Relaxed structures from a DFT study of Mg on Ga's site at the As core of the 90° Shockley partial in GaAs (F-43m)

They can include metastable forms and reference structures, such as a clean host or a free molecule. Learned potentials proposed many of the starting structures, and made any amorphous part.

The defect in the dipole's cell (As288Ga287Mg, charge -3), relaxed in r2SCAN:
576
Lattice="19.6274 -19.6999 0.0151 21.968 19.6999 -0.0305 0 0 16.0337" pbc="T T T"
As 22.623 -13.538 0.008
Ga 17.997 -12.71 0.006
As 10.976 -10.25 0.01
As 17.966 -10.25 0.008
As 24.877 -10.235 0.006
Ga 20.284 -9.436 0.009
As 20.312 -6.981 0.014
As 27.198 -6.99 0.011
Ga 22.627 -6.156 0.013
Ga 29.502 -6.185 0.023
Ga 8.593 -6.113 0.012
Ga 15.697 -6.139 0.002
As 29.541 -3.755 0.024
As 8.5 -3.656 0.014
As 15.822 -3.683 0.001
As 22.731 -3.706 0.019
Ga 3.809 -2.864 0.008
Ga 18.183 -2.872 0.01
Ga 25.046 -2.869 0.012
As 18.516 -0.428 0.01
As 25.287 -0.427 0.031
Ga 1.113 0.416 0.015
Ga 20.839 0.414 0.001
As 28.166 2.789 0.025
As 35.445 2.837 -0.012
As 21.148 2.863 0.01
As 14.36 3.001 -0.003
Ga 16.646 3.746 0.008
Ga 23.491 3.688 0.012
As 30.595 6.09 0
As 16.716 6.181 0.009
As 23.592 6.151 0.006
Ga 19.011 6.987 0.003
Ga 25.927 6.965 0.01
Ga 32.928 6.954 -0.017
As 12.133 9.419 -0.011
As 19.028 9.434 0
As 25.951 9.432 -0.002
Ga 14.429 10.22 0.025
Ga 21.325 10.261 -0.008
Ga 28.276 10.258 0.002
As 21.282 12.716 -0.018
As 28.246 12.726 -0.013
Ga 16.679 13.477 -0.018
Ga 23.584 13.541 -0.019
Ga 31.844 -2.98 0.135
As 3.454 -0.413 0.075
Ga 7.907 0.402 0.057
Ga 30.591 3.583 0.067
As 14.397 12.655 0.059
Ga 13.881 0.62 0.277
As 32.287 -0.601 0.512
Ga 11.639 0.614 1.308
As 34.628 -0.59 1.688
Ga 12.173 -6.047 1.942
As 12.234 -3.564 1.854
As 10.968 2.936 1.9
Ga 8.705 7.02 1.95
As 16.98 -16.817 1.997
Ga 19.278 -15.988 2.009
As 19.167 -13.534 2.009
As 26.047 -13.502 1.991
Ga 14.481 -12.717 2.007
Ga 21.47 -12.717 2.01
As 21.433 -10.264 2.011
As 28.307 -10.252 1.995
As 14.473 -10.24 2.005
Ga 30.618 -9.493 2.006
Ga 9.814 -9.389 2.021
Ga 16.802 -9.423 2.015
Ga 23.734 -9.436 2.013
As 30.602 -7.074 2.013
As 16.835 -6.959 2.024
As 23.753 -6.992 2.015
As 9.825 -6.894 2.012
Ga 19.17 -6.152 2.021
Ga 26.058 -6.183 2.011
As 5.026 -3.668 2.02
As 19.286 -3.696 2.033
As 26.126 -3.745 2.012
Ga 35.072 -2.984 1.975
Ga 21.622 -2.864 2.025
Ga 28.419 -2.931 2.014
Ga 14.678 -2.809 1.986
As 28.679 -0.532 1.962
As 21.878 -0.414 2.044
Ga 17.492 0.406 2.044
Ga 24.209 0.423 2.022
Ga 39.292 0.428 1.965
As 4.238 2.874 1.997
As 17.72 2.862 2.013
As 24.633 2.864 2.021
Ga 34.161 3.642 1.98
Ga 20.028 3.689 2.017
Ga 27.029 3.656 2.015
Ga 6.491 3.759 1.961
Ga 13.213 3.823 1.975
As 20.135 6.147 2.008
As 27.09 6.135 2.016
As 34.128 6.128 1.98
As 13.272 6.24 2.005
Ga 29.444 6.931 2.02
Ga 15.58 6.983 2.012
Ga 22.448 6.977 2.008
As 15.585 9.416 2.018
As 22.478 9.439 1.999
As 29.464 9.428 2.004
Ga 17.874 10.242 2.003
Ga 24.793 10.267 2
As 17.833 12.686 1.993
As 24.763 12.73 1.989
Ga 20.116 13.523 1.987
Ga 27.079 13.57 1.994
As 20.01 15.974 1.969
Ga 22.286 16.815 1.971
As 21.976 19.272 1.98
Ga 32.877 -6.25 2.098
Ga 7.344 -2.788 2.061
As 15.2 -0.399 2.067
Ga 4.652 0.426 2.063
As 31.805 2.852 2.072
As 32.817 -3.823 2.196
As 7.035 -0.334 2.203
Mg 30.995 0.437 2.446
As 11.749 -0.358 3.637
Ga 35.686 0.405 3.779
Ga 11.186 -2.747 3.915
As 38.09 -0.424 3.898
Ga 27.632 0.343 3.925
Ga 9.857 3.808 3.929
As 9.848 6.238 3.947
As 20.439 -16.824 4.011
Ga 22.728 -15.994 4.019
As 15.677 -13.541 4.006
As 22.618 -13.544 4.015
Ga 17.994 -12.719 4.012
Ga 24.908 -12.719 4.011
As 10.98 -10.252 4.022
As 17.969 -10.258 4.014
As 24.863 -10.276 4.014
Ga 27.16 -9.473 4.006
Ga 13.301 -9.382 4.003
Ga 20.286 -9.441 4.016
As 20.321 -6.985 4.02
As 27.152 -7.047 4.016
As 13.318 -6.893 3.984
Ga 29.463 -6.321 4.018
Ga 22.635 -6.155 4.019
Ga 15.674 -6.108 4.027
Ga 8.671 -5.999 4.023
As 29.425 -3.919 4.008
As 36.23 -3.758 3.985
As 22.745 -3.703 4.024
As 15.765 -3.642 4.041
As 8.697 -3.49 4.029
Ga 3.786 -2.876 4.012
Ga 18.147 -2.853 4.037
Ga 25.063 -2.877 4.016
As 3.451 -0.42 4.015
As 25.304 -0.426 4.023
Ga 1.135 0.421 3.991
As 28.181 2.793 4.027
As 14.285 2.87 3.964
As 21.152 2.867 4.026
As 35.415 2.861 3.959
As 7.573 3.003 3.991
Ga 16.585 3.676 4.01
Ga 23.494 3.698 4.019
Ga 37.742 3.694 3.964
As 16.688 6.129 4.011
As 23.601 6.163 4.014
Ga 12.14 7.023 4.008
Ga 18.989 6.955 4.01
Ga 25.936 6.984 4.011
Ga 32.941 6.951 3.994
As 12.131 9.446 4.013
As 19.017 9.408 4.002
As 25.972 9.458 4.004
Ga 14.441 10.202 4.024
Ga 21.314 10.245 4.003
Ga 28.304 10.3 4
As 14.421 12.627 4.045
As 21.276 12.701 3.99
As 28.306 12.787 3.992
Ga 16.684 13.495 3.997
Ga 23.575 13.53 3.99
As 23.461 15.984 3.977
Ga 18.846 16.825 3.957
As 18.48 -0.409 4.107
Ga 14.048 0.397 4.055
Ga 20.818 0.418 4.074
Ga 30.626 3.61 4.065
As 30.599 6.106 4.06
Ga 31.63 -3.019 4.238
Ga 8.072 0.614 4.291
As 31.069 -0.657 4.829
Ga 10.307 0.605 5.332
As 28.8 -0.639 5.842
As 34.8 -0.472 5.849
Ga 39.255 0.416 5.909
As 10.94 2.927 5.911
As 16.96 -16.825 6.002
Ga 19.267 -15.999 6.013
As 19.161 -13.541 6.019
As 26.045 -13.5 6.03
Ga 14.502 -12.706 6.01
Ga 21.467 -12.722 6.022
As 21.43 -10.267 6.023
As 28.31 -10.256 6.01
As 14.482 -10.234 6.003
Ga 30.613 -9.475 6.036
Ga 9.815 -9.389 6.025
Ga 16.812 -9.424 6.016
Ga 23.731 -9.441 6.018
As 30.605 -7.053 6.042
As 16.849 -6.964 6.015
As 23.751 -6.995 6.026
As 9.823 -6.896 6.026
Ga 19.184 -6.152 6.024
Ga 26.058 -6.201 6.025
Ga 12.169 -6.049 6.009
As 26.11 -3.762 6.035
As 5 -3.699 6.009
As 19.309 -3.699 6.026
As 12.22 -3.562 6.009
Ga 28.414 -3.042 6.015
Ga 21.649 -2.866 6.034
Ga 35.075 -2.935 5.973
Ga 7.304 -2.809 6.012
Ga 24.294 0.426 6.047
As 4.234 2.88 6.012
As 17.695 2.861 6.026
As 24.636 2.873 6.026
Ga 13.232 3.718 5.977
Ga 20.018 3.683 6.024
Ga 27.015 3.667 6.005
Ga 34.232 3.674 6.009
Ga 6.497 3.761 6.021
As 20.127 6.144 6.019
As 27.087 6.144 6.017
As 34.154 6.147 5.996
As 13.258 6.165 5.997
Ga 8.71 7.009 5.969
Ga 15.561 6.953 6.013
Ga 22.443 6.971 6.016
Ga 29.426 6.976 6.034
As 15.581 9.389 6.02
As 22.473 9.431 6.008
As 29.455 9.457 6.015
Ga 17.872 10.221 6.003
Ga 24.789 10.254 6.007
As 17.841 12.666 5.988
As 24.753 12.715 5.995
Ga 20.117 13.529 5.989
Ga 27.067 13.546 5.991
As 20.011 15.985 5.965
Ga 22.289 16.825 5.977
As 21.986 19.286 5.959
Ga 32.908 -6.302 6.068
As 32.876 -3.882 6.115
Ga 14.631 -2.78 6.068
As 6.752 -0.398 6.094
As 21.967 -0.419 6.051
Ga 4.473 0.417 6.053
Ga 17.302 0.418 6.101
As 31.918 2.803 6.109
As 14.91 -0.33 6.213
Ga 32.552 0.391 6.388
As 10.196 -0.383 7.64
Ga 35.921 0.366 7.846
Ga 10.808 -2.771 7.915
As 38.233 -0.438 7.945
Ga 9.871 3.777 7.93
As 20.431 -16.824 8.021
Ga 22.72 -15.993 8.026
As 15.677 -13.535 8.019
As 22.625 -13.536 8.026
Ga 17.995 -12.712 8.025
Ga 24.906 -12.672 8.021
As 10.979 -10.251 8.031
As 17.968 -10.25 8.026
As 24.881 -10.23 8.024
Ga 13.31 -9.416 8.011
Ga 20.288 -9.432 8.028
Ga 27.186 -9.423 8.015
As 20.324 -6.974 8.033
As 27.207 -6.981 8.03
As 13.35 -6.94 7.991
Ga 29.518 -6.189 8.048
Ga 8.591 -6.113 8.032
Ga 15.699 -6.138 8.023
Ga 22.644 -6.148 8.035
As 36.24 -3.796 7.96
As 8.498 -3.656 8.033
As 15.825 -3.682 8.021
As 22.766 -3.691 8.042
As 29.569 -3.741 8.05
Ga 3.809 -2.864 8.025
Ga 18.188 -2.868 8.034
Ga 25.095 -2.864 8.049
As 18.528 -0.424 8.038
As 25.497 -0.423 7.989
Ga 1.114 0.416 8.03
Ga 20.858 0.415 8.04
Ga 27.907 0.381 7.999
As 28.197 2.836 8.001
As 35.445 2.814 7.995
As 7.629 2.883 8.001
As 21.153 2.866 8.03
As 14.358 3.002 8.016
Ga 23.496 3.693 8.032
Ga 37.747 3.7 7.99
Ga 16.643 3.751 8.027
As 30.602 6.105 8.026
As 9.841 6.209 7.968
As 16.713 6.185 8.025
As 23.592 6.153 8.025
Ga 12.139 6.988 8
Ga 19.008 6.991 8.02
Ga 25.928 6.958 8.026
Ga 32.939 6.953 8.002
As 12.133 9.416 8.013
As 19.025 9.437 8.015
As 25.951 9.427 8.015
Ga 14.441 10.183 8.026
Ga 21.323 10.263 8.01
Ga 28.274 10.26 8.023
As 14.42 12.606 8.048
As 21.282 12.718 7.998
As 28.244 12.727 8.006
Ga 16.691 13.464 7.986
Ga 23.583 13.542 7.999
As 23.475 15.998 7.985
Ga 18.855 16.798 7.971
As 3.455 -0.413 8.092
Ga 7.907 0.402 8.075
Ga 30.604 3.611 8.062
Ga 31.895 -3.032 8.169
Ga 13.874 0.623 8.297
As 32.485 -0.645 8.612
Ga 11.634 0.616 9.327
As 34.737 -0.634 9.733
As 12.233 -3.565 9.871
As 10.966 2.937 9.918
As 16.98 -16.819 10.015
Ga 19.28 -15.986 10.026
As 19.17 -13.531 10.027
As 26.047 -13.5 10.01
Ga 14.467 -12.746 10.025
Ga 21.475 -12.71 10.028
As 14.466 -10.26 10.023
As 21.444 -10.254 10.029
As 28.306 -10.25 10.015
Ga 30.613 -9.487 10.03
Ga 9.815 -9.391 10.04
Ga 16.798 -9.432 10.032
Ga 23.747 -9.419 10.032
As 30.602 -7.065 10.048
As 16.839 -6.963 10.04
As 23.781 -6.969 10.035
As 9.825 -6.896 10.03
Ga 19.177 -6.15 10.039
Ga 26.091 -6.146 10.037
Ga 12.172 -6.048 9.96
As 5.022 -3.667 10.038
As 19.306 -3.691 10.049
As 26.203 -3.695 10.047
Ga 35.127 -3.049 9.986
Ga 21.65 -2.857 10.046
Ga 14.676 -2.808 10.002
As 21.985 -0.411 10.038
Ga 24.366 0.408 10.024
Ga 39.28 0.425 9.97
As 4.238 2.875 10.015
As 17.72 2.868 10.03
As 24.657 2.862 10.029
Ga 27.045 3.641 10.049
Ga 34.149 3.568 9.999
Ga 20.029 3.695 10.035
Ga 6.491 3.76 9.979
Ga 13.211 3.823 9.993
As 27.099 6.123 10.026
As 34.106 6.076 9.998
As 13.272 6.24 10.024
As 20.133 6.152 10.026
Ga 29.446 6.932 10.048
Ga 8.704 7.022 9.969
Ga 15.58 6.982 10.031
Ga 22.446 6.979 10.028
As 15.585 9.412 10.039
As 22.475 9.44 10.018
As 29.463 9.427 10.023
Ga 17.873 10.241 10.02
Ga 24.792 10.264 10.017
As 17.832 12.686 10.009
As 24.761 12.728 10.007
Ga 20.115 13.523 10.003
Ga 27.076 13.571 10.012
As 20.006 15.975 9.983
Ga 22.283 16.815 9.986
As 21.968 19.273 9.99
Ga 32.909 -6.342 10.085
Ga 28.528 -2.892 10.077
Ga 7.341 -2.788 10.079
As 15.198 -0.398 10.083
As 28.855 -0.443 10.061
Ga 4.65 0.426 10.081
Ga 17.487 0.411 10.06
As 31.724 2.792 10.102
As 32.903 -3.941 10.156
As 7.033 -0.334 10.221
Ga 31.198 0.382 10.362
As 11.747 -0.358 11.653
Ga 11.184 -2.747 11.931
As 38.101 -0.43 11.914
Ga 35.709 0.396 11.862
Ga 9.856 3.809 11.947
As 20.44 -16.822 12.028
Ga 22.729 -15.99 12.036
As 15.673 -13.547 12.025
As 22.622 -13.538 12.032
Ga 17.993 -12.72 12.029
Ga 24.912 -12.708 12.028
As 10.98 -10.263 12.036
As 17.971 -10.259 12.031
As 24.873 -10.262 12.033
Ga 13.299 -9.389 12.018
Ga 20.29 -9.437 12.033
Ga 27.169 -9.447 12.025
As 20.331 -6.98 12.036
As 27.173 -7.016 12.041
As 13.318 -6.897 11.999
Ga 29.473 -6.239 12.048
Ga 15.674 -6.109 12.04
Ga 22.649 -6.144 12.039
Ga 8.669 -5.999 12.039
As 36.238 -3.771 12.029
As 22.777 -3.693 12.04
As 8.695 -3.49 12.045
Ga 3.78 -2.876 12.03
Ga 18.151 -2.851 12.044
As 3.444 -0.42 12.031
Ga 1.125 0.421 12.007
As 35.409 2.846 11.989
As 14.285 2.871 11.98
As 21.162 2.866 12.034
As 7.573 3.003 12.009
Ga 16.584 3.682 12.028
Ga 23.508 3.689 12.037
Ga 37.737 3.688 11.982
As 16.685 6.136 12.035
As 9.847 6.239 11.964
As 23.604 6.156 12.026
Ga 32.937 6.936 12.015
Ga 12.139 7.025 12.025
Ga 18.987 6.959 12.029
Ga 25.941 6.972 12.029
As 12.131 9.447 12.031
As 19.013 9.412 12.022
As 25.973 9.449 12.017
Ga 21.311 10.248 12.021
Ga 28.302 10.299 12.018
As 21.27 12.704 12.01
As 28.304 12.787 12.008
Ga 16.685 13.485 12.021
Ga 23.571 13.53 12.007
As 23.454 15.985 11.996
Ga 18.848 16.817 11.981
As 29.519 -3.83 12.079
As 15.768 -3.643 12.052
Ga 31.802 -3.013 12.129
Ga 25.105 -2.859 12.057
As 18.502 -0.408 12.102
As 25.428 -0.419 12.051
Ga 14.045 0.398 12.07
Ga 20.851 0.415 12.053
As 28.175 2.806 12.076
Ga 30.588 3.58 12.135
As 30.602 6.084 12.072
Ga 14.444 10.196 12.051
As 14.424 12.615 12.077
Ga 27.809 0.332 12.16
Ga 8.07 0.614 12.308
As 31.4 -0.686 12.464
Ga 10.307 0.606 13.348
As 34.87 -0.468 13.932
Ga 39.247 0.413 13.941
As 10.941 2.928 13.927
As 16.957 -16.826 14.021
Ga 19.264 -15.999 14.03
As 19.162 -13.54 14.035
As 26.045 -13.498 14.046
Ga 14.496 -12.712 14.029
Ga 21.468 -12.718 14.037
As 21.435 -10.262 14.039
As 28.311 -10.251 14.025
As 14.479 -10.238 14.018
Ga 30.612 -9.461 14.048
Ga 9.815 -9.391 14.038
Ga 16.809 -9.426 14.032
Ga 23.737 -9.427 14.034
As 16.847 -6.966 14.029
As 23.765 -6.98 14.044
As 9.824 -6.897 14.04
Ga 19.181 -6.154 14.036
Ga 26.072 -6.157 14.046
Ga 12.169 -6.049 14.022
As 4.998 -3.699 14.025
As 19.305 -3.701 14.033
As 12.221 -3.562 14.023
Ga 21.644 -2.868 14.037
Ga 35.077 -2.928 14.018
Ga 7.302 -2.809 14.028
As 21.955 -0.422 14.041
Ga 24.281 0.416 14.033
As 4.234 2.88 14.028
As 17.698 2.86 14.037
As 24.639 2.866 14.046
Ga 13.233 3.718 13.993
Ga 20.022 3.679 14.033
Ga 34.203 3.657 14.034
Ga 6.497 3.763 14.037
As 20.129 6.141 14.032
As 27.087 6.145 14.04
As 34.149 6.135 14.015
As 13.259 6.166 14.013
Ga 8.71 7.014 13.985
Ga 15.559 6.962 14.039
Ga 22.446 6.966 14.03
Ga 29.428 6.968 14.049
As 22.473 9.428 14.023
As 29.457 9.451 14.027
Ga 17.87 10.225 14.027
Ga 24.789 10.251 14.02
As 17.835 12.669 14.019
As 24.752 12.712 14.01
Ga 20.112 13.531 14.012
Ga 27.065 13.546 14.007
As 20.003 15.988 13.996
Ga 22.283 16.825 13.999
As 21.98 19.286 13.979
As 30.604 -7.04 14.056
Ga 32.903 -6.272 14.09
As 32.87 -3.86 14.134
As 26.174 -3.718 14.063
Ga 14.632 -2.78 14.079
Ga 28.462 -2.837 14.056
As 28.962 -0.473 14.135
As 6.75 -0.398 14.11
Ga 4.47 0.417 14.068
Ga 17.311 0.417 14.099
As 31.899 2.763 14.125
Ga 27.022 3.668 14.069
As 15.576 9.401 14.056
As 14.917 -0.33 14.221
Ga 32.568 0.334 14.279
As 10.197 -0.383 15.656
Ga 10.81 -2.772 15.93
Ga 35.937 0.391 15.92
Ga 9.873 3.778 15.946
As 20.429 -16.825 16.038
Ga 22.718 -15.995 16.042
As 15.681 -13.527 16.037
Ga 24.904 -12.674 16.037
Ga 13.308 -9.414 16.025
Ga 27.181 -9.427 16.028
As 13.348 -6.939 16.005
As 36.221 -3.787 16.01
As 38.238 -0.434 15.988
Ga 27.64 0.314 15.986
As 7.63 2.884 16.017
Ga 37.743 3.709 16.006
As 9.842 6.211 15.983
Ga 12.141 6.991 16.014
As 23.476 15.997 16.002
Ga 18.839 16.801 16.005
